Relaxed crystal structures

Pb27Sn8ReTe36 (Amm2), relaxed in r2SCAN+rVV10:
{"group": "Amm2", "cell": {"a": 12.877, "b": 19.316, "c": 19.35}, "sites": [["Pb", "2a", 0, 0, 0], ["Pb", "2a", 0, 0, 0.3329], ["Pb", "2a", 0, 0, 0.6655], ["Pb", "4c", 0.25, 0, 0.8327], ["Pb", "4c", 0.2514, 0, 0.1663], ["Pb", "4c", 0.2507, 0, 0.4994], ["Pb", "4d", 0, 0.1666, 0.1656], ["Pb", "4d", 0, 0.1668, 0.4991], ["Pb", "4d", 0, 0.1667, 0.8323], ["Pb", "8f", 0.2513, 0.1661, 0.3325], ["Pb", "8f", 0.2506, 0.1667, 0.6657], ["Pb", "8f", 0.2508, 0.1667, 0.9994], ["Sn", "2b", 0.5, 0, 0.0022], ["Sn", "2b", 0.5, 0, 0.6583], ["Sn", "4e", 0.5, 0.1621, 0.8281], ["Sn", "4e", 0.5, 0.1653, 0.1622], ["Sn", "4e", 0.5, 0.1648, 0.4956], ["Re", "2b", 0.5, 0, 0.3313], ["Te", "2a", 0, 0, 0.1677], ["Te", "2a", 0, 0, 0.4996], ["Te", "2a", 0, 0, 0.8337], ["Te", "2b", 0.5, 0, 0.1772], ["Te", "2b", 0.5, 0, 0.4936], ["Te", "2b", 0.5, 0, 0.8355], ["Te", "4c", 0.2535, 0, 0.0007], ["Te", "4c", 0.2536, 0, 0.6667], ["Te", "4c", 0.2764, 0, 0.3338], ["Te", "4d", 0, 0.166, 0.3335], ["Te", "4d", 0, 0.1666, 0], ["Te", "4d", 0, 0.1666, 0.6669], ["Te", "4e", 0.5, 0.1462, 0.3353], ["Te", "4e", 0.5, 0.1663, 0.6686], ["Te", "4e", 0.5, 0.167, 0.0021], ["Te", "8f", 0.2533, 0.1666, 0.1671], ["Te", "8f", 0.2534, 0.1666, 0.5002], ["Te", "8f", 0.254, 0.167, 0.8336]]}

Pb3SnTe4 (P4/mmm), relaxed in HSEsol:
{"group": "P4/mmm", "cell": {"a": 4.523, "c": 12.807}, "sites": [["Pb", "1a", 0, 0, 0], ["Pb", "2h", 0.5, 0.5, 0.2508], ["Sn", "1b", 0, 0, 0.5], ["Te", "1c", 0.5, 0.5, 0], ["Te", "1d", 0.5, 0.5, 0.5], ["Te", "2g", 0, 0, 0.2535]]}

Pb27CoSn8Te36 (Pm), relaxed in r2SCAN+rVV10:
{"group": "Pm", "cell": {"a": 12.882, "b": 13.645, "c": 13.746, "beta": 90.08}, "sites": [["Pb", "1a", 0, 0, 0], ["Pb", "1a", 0, 0, 0.3329], ["Pb", "1a", 0.0004, 0, 0.6673], ["Pb", "1a", 0.5013, 0, 0.6672], ["Pb", "1a", 0.502, 0, 0.3339], ["Pb", "1a", 0.502, 0, 0.9997], ["Pb", "1b", 0.2162, 0.5, 0.1674], ["Pb", "1b", 0.2507, 0.5, 0.5004], ["Pb", "1b", 0.2506, 0.5, 0.8335], ["Pb", "2c", 0.0002, 0.3333, 0.6666], ["Pb", "2c", 0.2505, 0.1667, 0.5002], ["Pb", "2c", 0.2508, 0.1666, 0.1669], ["Pb", "2c", 0.2505, 0.1681, 0.8351], ["Pb", "2c", 0.5018, 0.3329, 0.6669], ["Pb", "2c", 0.5033, 0.3358, 0.3313], ["Pb", "2c", 0.5041, 0.3354, 0.0029], ["Pb", "2c", 0.9978, 0.3327, 0.9995], ["Pb", "2c", 0.9986, 0.3322, 0.3347], ["Co", "1b", 0.7492, 0.5, 0.217], ["Sn", "1b", 0.7503, 0.5, 0.5072], ["Sn", "1b", 0.7501, 0.5, 0.8397], ["Sn", "2c", 0.7498, 0.1642, 0.5073], ["Sn", "2c", 0.7504, 0.1675, 0.171], ["Sn", "2c", 0.7501, 0.1699, 0.8419], ["Te", "1a", 0.2517, 0, 0.3308], ["Te", "1a", 0.2515, 0, 0.6644], ["Te", "1a", 0.2518, 0, 0.9972], ["Te", "1a", 0.7514, 0, 0.6555], ["Te", "1a", 0.7516, 0, 0.3246], ["Te", "1a", 0.7516, 0, 0.9955], ["Te", "1b", 0.5051, 0.5, 0.4971], ["Te", "1b", 0.5053, 0.5, 0.8304], ["Te", "1b", 0.5492, 0.5, 0.1635], ["Te", "1b", 0.9647, 0.5, 0.1635], ["Te", "1b", 0.9988, 0.5, 0.497], ["Te", "1b", 0.9989, 0.5, 0.8303], ["Te", "2c", 0.2517, 0.333, 0.664], ["Te", "2c", 0.2517, 0.3355, 0.3285], ["Te", "2c", 0.252, 0.3358, 0.9998], ["Te", "2c", 0.5051, 0.1669, 0.1637], ["Te", "2c", 0.5049, 0.1675, 0.4961], ["Te", "2c", 0.5049, 0.1671, 0.8311], ["Te", "2c", 0.7517, 0.3308, 0.991], ["Te", "2c", 0.7516, 0.3325, 0.6607], ["Te", "2c", 0.7524, 0.3388, 0.3231], ["Te", "2c", 0.9989, 0.1671, 0.1635], ["Te", "2c", 0.9986, 0.1665, 0.4968], ["Te", "2c", 0.9988, 0.1666, 0.8303]]}

Pb27TiSn8Te36 (Pmm2), relaxed in r2SCAN+rVV10:
{"group": "Pmm2", "cell": {"a": 12.884, "b": 13.657, "c": 13.703}, "sites": [["Pb", "1a", 0, 0, 0], ["Pb", "1a", 0, 0, 0.3328], ["Pb", "1a", 0, 0, 0.6664], ["Pb", "2f", 0.2498, 0.5, 0.5001], ["Pb", "2f", 0.2507, 0.5, 0.1663], ["Pb", "2f", 0.2507, 0.5, 0.8331], ["Pb", "2g", 0, 0.3335, 0.3327], ["Pb", "2g", 0, 0.3326, 0.6664], ["Pb", "2g", 0, 0.3332, 0.999], ["Pb", "4i", 0.251, 0.1663, 0.166], ["Pb", "4i", 0.2509, 0.1664, 0.4999], ["Pb", "4i", 0.2524, 0.1659, 0.8342], ["Ti", "1c", 0.5, 0, 0.0002], ["Sn", "1c", 0.5, 0, 0.3249], ["Sn", "1c", 0.5, 0, 0.6634], ["Sn", "2h", 0.5, 0.3312, 0.9914], ["Sn", "2h", 0.5, 0.3334, 0.3252], ["Sn", "2h", 0.5, 0.333, 0.6591], ["Te", "1b", 0, 0.5, 0.1685], ["Te", "1b", 0, 0.5, 0.502], ["Te", "1b", 0, 0.5, 0.8349], ["Te", "1d", 0.5, 0.5, 0.1727], ["Te", "1d", 0.5, 0.5, 0.5031], ["Te", "1d", 0.5, 0.5, 0.8386], ["Te", "2e", 0.2533, 0, 0.3354], ["Te", "2e", 0.2533, 0, 0.6691], ["Te", "2e", 0.264, 0, 0.0027], ["Te", "2g", 0, 0.1663, 0.168], ["Te", "2g", 0, 0.1661, 0.8357], ["Te", "2g", 0, 0.1667, 0.5018], ["Te", "2h", 0.5, 0.1572, 0.1633], ["Te", "2h", 0.5, 0.1575, 0.8486], ["Te", "2h", 0.5, 0.1668, 0.5059], ["Te", "4i", 0.2533, 0.3333, 0.0022], ["Te", "4i", 0.2537, 0.3331, 0.3353], ["Te", "4i", 0.2535, 0.3333, 0.6689]]}

Pb27CuSn8Te36 (Pm), relaxed in r2SCAN+rVV10:
{"group": "Pm", "cell": {"a": 12.899, "b": 13.602, "c": 13.769, "beta": 90.31}, "sites": [["Pb", "1a", 0, 0, 0], ["Pb", "1a", 0.0001, 0, 0.6648], ["Pb", "1a", 0.0005, 0, 0.3331], ["Pb", "1a", 0.4986, 0, 0.3303], ["Pb", "1a", 0.499, 0, 0.9982], ["Pb", "1a", 0.4996, 0, 0.6642], ["Pb", "1b", 0.7412, 0.5, 0.8325], ["Pb", "1b", 0.7478, 0.5, 0.1651], ["Pb", "1b", 0.7483, 0.5, 0.4997], ["Pb", "2c", 0.0029, 0.3346, 0.6677], ["Pb", "2c", 0.497, 0.3361, 0.9957], ["Pb", "2c", 0.4996, 0.3326, 0.3311], ["Pb", "2c", 0.5001, 0.3346, 0.6657], ["Pb", "2c", 0.7466, 0.1666, 0.1659], ["Pb", "2c", 0.7471, 0.1673, 0.8325], ["Pb", "2c", 0.7487, 0.1669, 0.4993], ["Pb", "2c", 0.9993, 0.3342, 0.9981], ["Pb", "2c", 0.9998, 0.3329, 0.3327], ["Cu", "1b", 0.1869, 0.5, 0.92], ["Sn", "1b", 0.2479, 0.5, 0.1709], ["Sn", "1b", 0.2485, 0.5, 0.5078], ["Sn", "2c", 0.2467, 0.1662, 0.1723], ["Sn", "2c", 0.2468, 0.17, 0.8382], ["Sn", "2c", 0.2493, 0.1695, 0.5076], ["Te", "1a", 0.251, 0, 0.3226], ["Te", "1a", 0.2515, 0, 0.6609], ["Te", "1a", 0.2512, 0, 0.9904], ["Te", "1a", 0.7516, 0, 0.3298], ["Te", "1a", 0.7519, 0, 0.6633], ["Te", "1a", 0.7517, 0, 0.996], ["Te", "1b", 0.0056, 0.5, 0.1634], ["Te", "1b", 0.0062, 0.5, 0.4961], ["Te", "1b", 0.0137, 0.5, 0.8292], ["Te", "1b", 0.4986, 0.5, 0.1624], ["Te", "1b", 0.4988, 0.5, 0.4949], ["Te", "1b", 0.4991, 0.5, 0.8277], ["Te", "2c", 0.005, 0.1669, 0.1629], ["Te", "2c", 0.0057, 0.1664, 0.8295], ["Te", "2c", 0.0056, 0.167, 0.4966], ["Te", "2c", 0.2512, 0.3338, 0.3261], ["Te", "2c", 0.2512, 0.3365, 0.9912], ["Te", "2c", 0.2525, 0.3307, 0.6573], ["Te", "2c", 0.4981, 0.1674, 0.161], ["Te", "2c", 0.4984, 0.1667, 0.8285], ["Te", "2c", 0.4988, 0.1665, 0.4952], ["Te", "2c", 0.7511, 0.3331, 0.9968], ["Te", "2c", 0.7517, 0.3335, 0.3296], ["Te", "2c", 0.7533, 0.3333, 0.6628]]}
